Relaxed structures from a DFT study of these cases:
- Si in place of one Al atom in the top plane of the Al/Sc-terminated Al3Sc(111) surface
- Si in place of one Al atom 2.5 Å below the Al/Sc-terminated Al3Sc(111) surface
- Si in place of one Al atom 4.9 Å below the Al/Sc-terminated Al3Sc(111) surface

They can include metastable forms, forms that only their symmetry keeps from distorting, and reference structures, such as a clean host or a free molecule. Many lattices were held, and may come from another functional. Learned potentials proposed many of the starting structures, and made any amorphous part.

A slab (53 Al, 18 Sc and 1 Si atoms), relaxed in rev-vdW-DF2 with the first 24 atoms held:
72
Lattice="10.0212 0 0 -5.0106 8.6786 0 0 0 25.3" pbc="T T F"
Sc 3.34 0 5.5
Al 8.351 0 5.5
Al 0.835 1.446 5.5
Al 5.846 1.446 5.5
Sc -1.67 2.893 5.5
Al 3.34 2.893 5.5
Al 0.835 4.339 5.5
Al 5.846 4.339 5.5
Al -1.67 5.786 5.5
Sc 3.34 5.786 5.5
Al -4.176 7.232 5.5
Al 0.835 7.232 5.5
Al 1.67 0 7.862
Sc 6.681 0 7.862
Al -0.835 1.446 7.862
Al 4.176 1.446 7.862
Sc 1.67 2.893 7.862
Al 6.681 2.893 7.862
Al -0.835 4.339 7.862
Al 4.175 4.339 7.862
Sc -3.34 5.786 7.862
Al 1.67 5.786 7.862
Al -0.835 7.232 7.862
Al 4.175 7.232 7.862
Sc 0.001 0.001 10.234
Al 5.019 0 10.243
Al 7.516 1.447 10.233
Al 2.503 1.452 10.242
Al 0.008 2.893 10.241
Sc 5.011 2.895 10.234
Al -2.508 4.346 10.241
Al 2.506 4.342 10.237
Sc 0.001 5.787 10.238
Al 5.017 5.787 10.242
Al -2.504 7.234 10.237
Al 2.501 7.239 10.243
Al 0.833 1.438 12.61
Al 5.846 1.441 12.602
Sc -1.669 2.895 12.615
Al 3.34 2.889 12.608
Al 0.837 4.336 12.607
Al 5.839 4.333 12.61
Al -1.673 5.786 12.607
Sc 3.339 5.784 12.619
Al 0.832 7.227 12.62
Al 5.842 7.23 12.608
Sc -1.671 8.677 12.619
Al 3.336 8.677 12.602
Sc 1.668 2.887 14.945
Sc 6.677 5.782 14.945
Sc 6.685 0.008 14.956
Al 4.16 1.424 15.017
Al -0.848 1.478 14.989
Al 6.714 2.898 14.989
Al -0.843 4.326 15.013
Al 4.164 4.354 15.025
Al 1.702 5.782 15.02
Al 4.163 7.208 15.016
Al -0.855 7.258 15.02
Al -3.322 8.676 15.026
Sc 9.953 0.035 17.29
Sc 5.074 2.852 17.29
Sc 0.002 5.789 17.308
Si 7.528 1.468 17.378
Al 2.509 1.432 17.511
Al -0.037 2.918 17.472
Al -2.466 4.321 17.473
Al 2.537 4.34 17.539
Al 4.996 5.782 17.51
Al 2.488 7.204 17.485
Al -2.52 7.26 17.54
Al -0.017 8.65 17.485

A slab (53 Al, 18 Sc and 1 Si atoms), relaxed in rev-vdW-DF2 with the first 24 atoms held:
72
Lattice="10.0212 0 0 -5.0106 8.6786 0 0 0 25.3" pbc="T T F"
Sc 3.34 0 5.5
Al 8.351 0 5.5
Al 0.835 1.446 5.5
Al 5.846 1.446 5.5
Sc -1.67 2.893 5.5
Al 3.34 2.893 5.5
Al 0.835 4.339 5.5
Al 5.846 4.339 5.5
Al -1.67 5.786 5.5
Sc 3.34 5.786 5.5
Al -4.176 7.232 5.5
Al 0.835 7.232 5.5
Al 1.67 0 7.862
Sc 6.681 0 7.862
Al -0.835 1.446 7.862
Al 4.176 1.446 7.862
Sc 1.67 2.893 7.862
Al 6.681 2.893 7.862
Al -0.835 4.339 7.862
Al 4.175 4.339 7.862
Sc -3.34 5.786 7.862
Al 1.67 5.786 7.862
Al -0.835 7.232 7.862
Al 4.175 7.232 7.862
Al 5.018 0.001 10.241
Al 2.497 1.455 10.244
Al 7.519 1.452 10.247
Al 0.002 2.892 10.246
Sc 5.01 2.892 10.236
Al -2.507 4.341 10.246
Al 2.506 4.338 10.234
Sc 0.001 5.787 10.232
Al 5.022 5.782 10.244
Al -2.506 7.232 10.234
Al 2.502 7.239 10.241
Sc 5.01 8.677 10.236
Sc 3.336 0 12.61
Al 0.826 1.433 12.619
Al 5.844 1.447 12.608
Al 3.331 2.89 12.616
Al 0.837 4.345 12.589
Al 5.839 4.325 12.619
Al -1.666 5.791 12.59
Sc 3.342 5.782 12.61
Al 0.83 7.224 12.606
Al 5.848 7.222 12.616
Al 3.342 8.677 12.608
Sc -1.659 2.913 12.666
Sc 1.601 2.922 14.947
Sc -3.28 5.74 14.947
Sc 1.663 8.666 14.947
Al 4.136 1.43 15.02
Al 9.158 1.445 15.035
Al 6.693 2.868 15.035
Si -0.863 4.291 14.98
Al 4.159 4.351 15.014
Al 1.719 5.794 14.981
Al 4.181 7.19 15.02
Al -0.852 7.278 14.981
Al -3.322 8.67 15.014
Sc -0.037 5.721 17.165
Sc 4.992 2.871 17.298
Sc 5.001 8.651 17.298
Al 2.494 1.41 17.495
Al 7.506 1.429 17.541
Al -0.04 2.848 17.517
Al 2.493 4.335 17.5
Al 7.497 4.282 17.517
Al 4.985 5.758 17.494
Al -2.502 7.219 17.5
Al 2.499 7.173 17.473
Al -0.048 8.643 17.472

A slab (53 Al, 18 Sc and 1 Si atoms), relaxed in rev-vdW-DF2 with the first 24 atoms held:
72
Lattice="10.0212 0 0 -5.0106 8.6786 0 0 0 25.3" pbc="T T F"
Sc 3.34 0 5.5
Al 8.351 0 5.5
Al 0.835 1.446 5.5
Al 5.846 1.446 5.5
Sc -1.67 2.893 5.5
Al 3.34 2.893 5.5
Al 0.835 4.339 5.5
Al 5.846 4.339 5.5
Al -1.67 5.786 5.5
Sc 3.34 5.786 5.5
Al -4.176 7.232 5.5
Al 0.835 7.232 5.5
Al 1.67 0 7.862
Sc 6.681 0 7.862
Al -0.835 1.446 7.862
Al 4.176 1.446 7.862
Sc 1.67 2.893 7.862
Al 6.681 2.893 7.862
Al -0.835 4.339 7.862
Al 4.175 4.339 7.862
Sc -3.34 5.786 7.862
Al 1.67 5.786 7.862
Al -0.835 7.232 7.862
Al 4.175 7.232 7.862
Sc 0 0 10.231
Al 5.02 0.003 10.239
Al 7.513 1.447 10.235
Al 2.503 1.456 10.239
Al 0.005 2.892 10.245
Al 2.507 4.337 10.235
Al -2.502 4.359 10.226
Sc 0 5.786 10.231
Al 5.026 5.798 10.226
Al -2.502 7.238 10.23
Al 2.502 7.236 10.245
Sc 5.027 2.921 10.284
Al 0.811 1.443 12.607
Al 5.836 1.422 12.616
Al 3.324 2.872 12.616
Sc 8.29 2.919 12.611
Al 0.831 4.33 12.599
Si 5.836 4.324 12.592
Sc 3.392 5.746 12.611
Al -1.659 5.795 12.581
Al -4.174 7.247 12.581
Al 0.844 7.21 12.607
Sc -1.673 8.674 12.61
Al 3.334 8.671 12.6
Sc 1.66 2.882 14.939
Sc 6.651 5.734 14.853
Sc 1.665 8.665 14.939
Al 4.154 1.409 15.019
Al 9.163 1.458 14.998
Al 6.696 2.862 15.028
Al -0.863 4.31 15.011
Al 4.141 4.337 15.028
Al 1.691 5.772 14.998
Al -0.863 7.238 15.005
Al 4.164 7.194 15.011
Al -3.323 8.658 15.004
Sc 5.004 2.882 17.291
Sc -0.004 5.778 17.282
Sc 5.005 8.672 17.282
Al 2.508 1.416 17.476
Al 7.521 1.454 17.526
Al -0.031 2.888 17.474
Al 2.509 4.349 17.526
Al 7.516 4.326 17.475
Al 4.999 5.78 17.475
Al -2.511 7.223 17.511
Al 2.516 7.203 17.474
Al -0.029 8.666 17.476
